Relaxed structures: amorphous In62Zn30Ge8 oxide

A learned potential made each cell by melting and quenching, and DFT then relaxed it at 0 K.

A cell of the glass, with its volume free (Ge3In26O58Zn13), relaxed in r2SCAN+rVV10:
100
Lattice="10.9227 0 0 0 10.9227 0 0 0 10.9227" pbc="T T T"
In 4.507 1.197 0.047
Zn 6.601 6.203 0.048
O 8.528 6.645 0.139
O 5.991 4.366 0.169
O 10.863 9.258 0.266
In 1.695 2.451 0.398
O 5.733 10.442 0.387
Zn 8.891 8.471 0.649
Zn 4.127 4.343 0.665
O 8.362 10.303 0.872
O 2.726 0.664 0.98
O 5.648 7.532 1.044
O 10.705 1.88 1.09
O 3.132 5.919 1.1
Zn 10.206 10.921 1.246
O 0.475 6.377 1.431
O 8.966 3.992 1.549
In 7.063 3.108 1.62
O 2.648 9.031 1.591
O 5.461 1.742 1.889
O 2.852 3.404 2.015
In 9.482 5.904 2.115
In 3.926 7.523 2.219
In 0.683 8.352 2.211
In 6.749 10.835 2.248
O 9.489 8.015 2.524
O 0.486 10.423 2.755
O 8.121 1.557 2.866
In 1.947 5.087 2.95
In 2.741 10.801 2.931
O 6.016 4.307 3.015
In 10.022 2.682 3.063
O 4.801 10.159 3.155
O 10.913 4.571 3.429
O 2.107 7.131 3.483
In 4.528 2.86 3.55
O 7.107 9.34 3.807
O 8.646 5.995 4.153
O 4.803 7.516 4.159
O 3.268 1.397 4.31
O 0.439 1.876 4.401
Ge 5.454 9.136 4.425
In 8.697 8.119 4.508
O 3.294 4.378 4.618
In 7.195 4.485 4.703
Zn 7.844 1.441 4.84
O 2.25 9.78 4.763
In 0.129 10.74 4.835
O 6.118 2.375 5.099
O 8.86 3.239 5.131
Zn 10.215 5.234 5.176
O 10.598 8.673 5.174
Zn 4.338 5.905 5.32
O 9.016 10.917 5.274
In 1.554 7.833 5.395
In 2.065 2.574 5.542
O 1.032 5.923 5.86
O 6.163 5.629 5.953
O 5.199 9.713 6.092
O 7.891 8.247 6.446
In 3.139 10.483 6.501
O 1.126 0.587 6.694
O 3.692 1.425 7.103
In 5.713 1.768 7.086
O 9.729 4.987 7.118
O 4.315 6.943 7.135
In 8.59 10.141 7.127
O 2.227 8.675 7.242
O 7.749 1.307 7.346
In 9.007 3.012 7.281
O 1.753 3.398 7.386
In 6.116 8.238 7.562
In 0.858 5.204 7.783
Zn 5.546 5.425 7.762
O 5.236 3.623 8.059
Ge 0.442 0.663 8.324
O 10.329 10.12 8.344
Zn 3.343 3.028 8.387
Ge 3.139 7.662 8.417
O 10.261 2.003 8.631
O 2.622 5.935 8.818
In 8.758 6.088 8.85
O 7.415 9.529 8.76
O 6.714 6.577 8.873
O 4.503 8.762 8.923
O 10.743 6.708 9.045
O 8.31 4.029 9.101
O 5.708 1.32 9.254
Zn 0.145 8.607 9.294
O 1.6 0.613 9.613
Zn 6.518 3.229 9.567
O 2.073 8.209 9.856
In 7.359 0.198 10.015
O 3.474 2.945 10.295
O 0.648 4.104 10.319
In 9.67 3.126 10.536
In 1.485 6.126 10.615
Zn 5.203 8.76 10.647
O 7.847 2.052 10.804
Zn 1.966 9.971 10.852

A cell of the glass, with its volume free (Ge3In26O58Zn13), relaxed in r2SCAN+rVV10:
100
Lattice="10.9197 0 0 0 10.9197 0 0 0 10.9197" pbc="T T T"
Zn 0.309 7.265 0.078
In 2.898 5.143 0.198
In 1.114 2.02 0.419
O 5.917 9.135 0.445
In 4.116 10.519 0.645
O 7.34 5.814 0.766
O 4.303 6.59 0.813
O 4.378 3.689 1.026
Ge 7.062 10.36 0.989
In 10.169 10.496 1.071
O 1.641 6.503 1.257
O 1.702 3.757 1.401
In 6.345 4.069 1.558
O 5.837 0.486 1.677
O 2.857 1.194 1.698
O 10.695 1.332 1.99
O 9.497 4.571 1.979
O 3.167 9.401 2.073
O 8.36 10.157 2.142
O 10.302 7.202 2.339
In 8.387 6.429 2.492
In 3.281 7.379 2.455
In 0.638 5.161 2.583
In 3.298 3.037 2.787
O 0.31 9.798 2.948
O 7.235 2.839 3.066
In 2.146 10.865 3.199
O 5.573 5.094 3.252
O 7.262 7.957 3.34
Zn 6.233 1.2 3.365
O 2.605 4.845 3.564
Ge 0.149 8.167 3.597
Zn 8.95 3.677 3.68
Zn 10.272 1.035 3.867
O 1.724 7.577 4.021
Zn 8.024 9.578 4.047
O 4.634 2.144 4.24
O 10.687 4.988 4.444
O 7.972 5.376 4.407
O 4.218 7.4 4.366
O 1.256 1.545 4.502
In 6.162 6.737 4.641
In 6.069 3.709 4.762
O 6.611 10.914 4.832
O 10.009 8.044 4.994
O 3.057 10.397 5.041
O 9.346 10.656 5.039
O 9.468 2.429 5.075
In 3.108 5.727 5.333
Zn 3.151 8.563 5.557
In 0.338 3.407 5.723
In 9.287 6.229 5.782
In 4.863 0.329 5.976
O 5.088 5.234 5.985
In 1.639 0.541 6.334
In 8.093 0.978 6.269
O 7.02 2.997 6.43
O 7.274 7.278 6.375
O 1.989 4.458 6.544
Zn 10.122 9.342 6.494
O 2.482 7.158 6.807
O 4.616 9.174 7.04
O 10.157 4.736 7.089
O 3.449 1.32 7.151
O 0.861 9.867 7.346
O 0.785 2.137 7.4
Zn 8.57 3.681 7.41
O 6.373 0.325 7.541
In 6.694 8.961 7.483
O 8.621 9.885 7.59
O 9.92 7.25 7.668
In 5.734 5.15 7.934
In 0.91 6.055 7.975
In 2.663 3.217 8.113
O 8.723 1.877 8.164
O 7.765 5.19 8.537
In 3.399 8.058 8.531
O 4.73 3.579 8.726
Zn 3.622 0.465 8.847
Zn 10.517 1.659 8.87
Ge 8.786 6.617 8.886
O 5.091 6.896 8.914
O 2.148 4.939 9.241
In 6.988 1.467 9.307
O 1.446 7.652 9.337
Zn 1.01 9.626 9.347
O 7.65 7.908 9.358
Zn 8.985 9.548 9.412
O 2.638 1.996 9.837
O 3.101 9.783 9.759
O 5.135 0.818 10.068
O 9.866 5.996 10.135
O 0.279 0.325 10.189
O 10.604 3.067 10.187
Zn 4.46 2.6 10.407
O 8.029 0.008 10.526
O 7.231 3.087 10.741
O 10.186 8.859 10.725
In 6.04 7.172 10.771
In 9.051 4.132 10.878

A cell of the glass, with its volume free (Ge3In26O57Zn12), relaxed in r2SCAN+rVV10:
98
Lattice="10.7908 0 0 0 10.7908 0 0 0 10.7908" pbc="T T T"
In 4.088 7.508 0.045
O 0.529 0.058 0.114
O 7.862 8.486 0.088
O 7.577 3.409 0.151
Zn 0.533 6.722 0.194
Zn 6.702 10.076 0.243
O 8.538 0.443 0.345
O 4.042 4.856 0.364
In 2.251 3.741 0.776
O 9.756 5.696 0.898
O 2.168 7.594 0.949
O 10.721 3.08 1.145
In 6.09 4.69 1.147
O 10.375 8.488 1.18
O 3.204 10.469 1.285
In 7.083 1.753 1.509
In 10.181 1.135 1.563
In 1.348 9.481 1.609
In 8.712 7.289 1.754
O 4.476 7.818 2.194
O 6.346 10.599 2.237
O 5.799 3.07 2.444
O 1.582 5.086 2.404
O 7.039 6.031 2.358
Zn 4.659 9.791 2.404
O 2.903 2.728 2.511
Zn 2.758 0.94 2.837
In 10.364 4.529 2.784
In 2.703 6.756 2.854
O 0.824 0.343 2.955
O 8.64 1.233 3.047
Zn 6.116 7.571 3.096
O 7.87 8.416 3.252
O 8.446 3.944 3.376
O 9.718 6.402 3.574
O 1.598 8.353 3.845
In 7.758 10.308 3.863
O 3.625 10.316 3.964
In 2.395 3.831 4.191
Zn 5.35 2.998 4.266
O 3.406 5.648 4.433
O 0.409 3.589 4.637
In 7.797 5.555 4.582
Zn 0.254 0.448 4.802
In 8.47 2.485 4.803
In 10.301 7.897 4.792
O 6.267 7.091 4.934
Ge 2.698 9.249 4.997
O 9.669 9.834 4.954
O 6.559 1.597 5.157
O 3.715 2.656 5.352
O 5.969 4.495 5.524
O 7.231 10.03 5.912
O 1.744 10.421 5.937
O 9.874 1.476 5.985
In 4.682 6.247 5.97
O 8.719 4.091 6.147
O 3.375 8.076 6.115
O 8.799 6.907 6.156
Zn 7.228 8.131 6.289
O 4.729 10.367 6.486
Ge 6.157 0.653 6.661
O 0.306 8.024 6.72
In 3.113 1.142 6.78
In 10.684 3.44 6.758
Zn 4.961 3.524 6.935
In 9.074 10.528 7.016
O 1.577 2.361 7.438
O 0.23 5.507 7.369
O 3.822 5.105 7.633
O 5.863 7.461 7.602
O 4.99 1.743 7.675
Zn 7.775 4.569 7.656
Ge 9.878 6.994 7.72
O 7.444 0.858 7.912
In 4.39 8.922 7.957
O 8.648 8.603 8.134
In 1.332 9.078 8.166
In 1.987 5.73 8.407
O 10.594 10.548 8.446
O 6.255 3.942 8.514
O 2.833 10.505 8.55
O 9.985 2.875 8.812
O 8.703 5.91 8.771
O 2.911 7.612 8.909
In 0.795 1.529 9.235
In 7.215 7.393 9.24
Zn 6.773 2.189 9.259
Zn 4.844 4.956 9.35
O 0.048 7.679 9.26
O 5.037 9.271 10.017
O 2.546 2.14 10.223
O 1.198 4.985 10.154
In 9.639 9.548 10.195
In 3.864 0.533 10.268
In 9.579 4.15 10.353
O 5.838 6.374 10.376
O 5.83 1.107 10.596

A cell of the glass, with its volume free (Ge4In26O60Zn13), relaxed in r2SCAN+rVV10:
103
Lattice="10.9543 0 0 0 10.9543 0 0 0 10.9543" pbc="T T T"
Zn 10.13 6.368 0.274
In 4.688 4.213 0.447
O 0.438 4.755 0.442
In 5.455 7.304 0.522
In 8.636 9.795 0.508
O 10.311 2.115 0.604
O 6.626 9.144 0.644
In 3.63 1.094 0.745
Zn 6.935 1.822 0.884
O 3.724 5.998 1
O 6.327 5.472 1.071
O 9.379 7.98 1.315
O 4.142 8.639 1.443
O 4.985 2.545 1.58
O 7.95 3.332 1.643
Zn 9.924 3.747 1.612
O 2.018 2.272 1.707
O 1.381 10.091 1.81
In 0.108 0.813 1.942
O 9.251 5.547 2.192
O 1.216 7.14 2.365
O 6.797 0.602 2.468
In 5.573 9.738 2.502
O 9.525 10.413 2.472
O 4.081 0.265 2.593
Zn 3.119 7.407 2.557
Ge 8.677 7.116 2.696
In 7.12 4.757 2.99
In 0.077 8.825 3
O 0.131 3.629 3.233
O 7.01 7.003 3.181
Zn 0.762 5.571 3.343
Ge 1.855 2.857 3.431
In 5.27 1.927 3.578
O 2.493 4.559 3.554
Zn 2.551 10.827 3.635
O 0.996 1.192 3.883
In 8.122 0.071 4.047
O 4.315 7.182 4.014
O 9.625 7.678 4.045
O 5.632 4.038 4.332
O 3.29 2.208 4.434
O 6.448 9.536 4.422
O 1.364 9.411 4.475
Zn 9.758 3.572 4.718
O 8.281 4.862 4.823
In 3.986 5.361 4.835
O 9.141 1.767 4.903
Zn 6.157 7.652 4.977
O 6.403 1.284 5.201
O 3.762 10.075 5.188
O 0.213 5.675 5.286
O 9.548 10.147 5.328
In 10.927 0.797 5.83
In 9.364 6.727 5.907
Ge 2.321 9.393 5.924
O 0.312 3.014 6.059
In 5.506 10.61 6.199
Zn 3.709 2.633 6.254
O 5.407 6.259 6.32
In 6.795 4.487 6.409
O 2.713 4.478 6.452
Ge 0.931 4.586 6.494
Zn 8.133 1.551 6.587
O 7.635 7.974 6.585
O 2.564 7.823 6.658
O 1.611 10.706 6.906
In 8.924 9.592 7.269
O 4.246 1.183 7.358
O 5.006 3.717 7.413
O 8.46 5.504 7.394
O 10.306 7.969 7.376
O 9.709 0.575 7.621
O 6.964 0.199 7.688
O 7.646 3.001 7.697
In 4.424 7.438 7.852
O 0.493 5.327 8.021
O 4.881 9.449 7.951
In 1.135 7.439 8.248
Zn 3.546 4.556 8.349
In 5.897 2.094 8.546
Zn 9.618 4.437 8.567
In 3.13 10.917 8.598
In 7.791 7.038 8.652
O 2.983 6.325 8.911
O 10.633 2.902 9.032
O 2.366 9.082 9.172
O 8.186 9.001 9.284
O 5.832 7.051 9.415
In 6.34 10.062 9.494
In 9.597 1.217 9.596
O 4.848 0.547 10.009
O 8.787 5.652 10.016
O 2.997 3.834 10.116
O 6.211 3.264 10.246
O 2.069 0.859 10.275
O 0.626 7.439 10.374
O 7.765 0.634 10.493
In 1.132 2.883 10.549
O 10.399 10.484 10.608
In 2.045 5.935 10.831
In 1.233 9.503 10.783
Zn 7.614 4.456 10.897

A cell of the glass, with its volume free (Ge3In26O58Zn13), relaxed in r2SCAN+rVV10:
100
Lattice="10.9264 0 0 0 10.9264 0 0 0 10.9264" pbc="T T T"
O 4.699 1.574 0.033
In 7.134 9.994 0.051
In 3.639 3.523 0.211
O 10.466 2.665 0.415
O 5.213 9.434 0.41
Zn 9.327 7.058 0.57
In 6.614 2.246 0.705
In 1.073 9.159 0.685
O 5.072 6.759 0.793
Zn 3.982 10.821 0.839
O 2.424 5.057 0.936
O 5.472 3.95 1.329
O 10.757 5.73 1.293
O 7.724 6.323 1.261
O 2.025 2.349 1.588
O 10.369 8.327 1.703
O 0.38 10.913 1.688
O 7.758 9.36 1.888
In 0.613 3.907 1.991
In 3.49 6.446 2.173
In 6.405 7.837 2.161
O 6.615 1.454 2.62
O 2.012 7.861 2.625
O 3.427 10.821 2.665
In 9.608 9.854 2.831
Zn 0.376 6.897 2.898
O 9.686 3.603 3.049
In 8.437 5.361 2.955
In 1.578 0.864 3.166
Zn 5.424 3.979 3.271
O 4.711 8.102 3.314
In 5.007 0.833 3.801
In 8.211 2.257 3.889
O 1.332 4.739 3.851
O 4.203 5.418 3.865
O 7.221 6.94 3.972
O 9.049 0.433 4.065
O 7.178 4.113 4.104
O 9.988 6.234 4.074
In 2.991 9.082 4.106
O 4.455 2.718 4.354
O 1.137 10.026 4.549
O 1.687 2.013 4.815
O 9.338 8.934 4.768
In 2.861 3.888 5.004
In 5.338 6.875 5.004
In 10.561 4.404 5.133
O 3.994 10.631 5.282
O 6.578 1.076 5.375
Zn 8.773 7.172 5.361
In 7.922 10.312 5.617
O 9.152 2.864 5.7
O 3.615 7.903 5.828
Zn 2.614 0.871 6.09
Zn 7.584 4.447 6.079
In 10.864 9.448 6.198
O 6.432 8.989 6.286
O 9.155 5.501 6.437
O 0.769 3.554 6.732
O 6.248 6.064 6.68
Ge 5.77 1.852 6.761
O 3.366 4.925 6.789
Zn 4.585 9.478 6.802
In 10.471 1.861 6.977
O 4.007 2.021 7.038
O 9.355 10.908 7.048
O 6.423 3.398 7.146
O 9.472 8.053 7.274
O 1.184 0.468 7.409
In 2.881 6.996 7.546
O 1.388 8.681 7.632
Zn 5.103 4.767 7.72
In 6.755 7.764 7.99
Zn 2.029 3.975 8.115
O 6.109 0.796 8.153
O 3.494 10.305 8.202
In 9.571 6.194 8.347
O 4.662 7.723 8.513
O 1.594 5.818 8.58
Ge 1.737 10.139 8.637
Zn 8.034 0.636 8.679
O 9.373 2.127 8.76
In 4.051 1.218 9.016
Zn 9.704 9.099 8.961
O 7.773 9.415 9.113
O 7.609 6.381 9.269
O 2.387 2.613 9.547
O 10.33 4.672 9.516
O 4.861 4.439 9.601
O 0.216 10.21 9.705
O 10.333 7.46 9.938
Ge 9.417 3.295 10.073
Zn 4.256 8.018 10.371
O 2.459 10.787 10.447
In 1.064 6.116 10.514
O 7.842 0.917 10.664
In 6.405 5.365 10.704
O 2.326 7.864 10.66
O 7.866 3.735 10.777
In 1.01 1.338 10.866
